Relaxed surfaces of SiSbSe (Pnna)

Miller indices refer to the conventional cell with roughly a = 5.2 Å, b = 10.3 Å, c = 11.9 Å. A slab's termination, or an adsorbate's site, needn't be the most stable one. Unless it was free, the lattice is the bulk crystal's, which may come from another functional.

A (001) slab (8 Sb, 8 Se and 8 Si atoms), relaxed in r2SCAN+rVV10:
24
Lattice="5.2217 0 0 0 10.4697 0 0 0 23.7885" pbc="T T F"
Sb 2.256 1.073 7.092
Sb 0.354 9.397 7.092
Se 4.879 3.749 7.202
Se 2.954 6.72 7.202
Si 0.947 2.607 8.727
Si 3.916 5.235 8.664
Si 1.664 7.863 8.727
Si 3.916 0 8.801
Se 4.887 1.475 10.268
Se 2.946 8.994 10.268
Sb 2.246 4.155 10.354
Sb 0.365 6.315 10.354
Sb 4.857 4.155 13.434
Sb 2.976 6.315 13.434
Se 2.276 1.475 13.521
Se 0.335 8.994 13.521
Si 1.305 0 14.988
Si 3.558 2.607 15.062
Si 1.305 5.235 15.125
Si 4.275 7.863 15.062
Se 2.268 3.749 16.587
Se 0.343 6.72 16.587
Sb 4.867 1.073 16.697
Sb 2.965 9.397 16.697
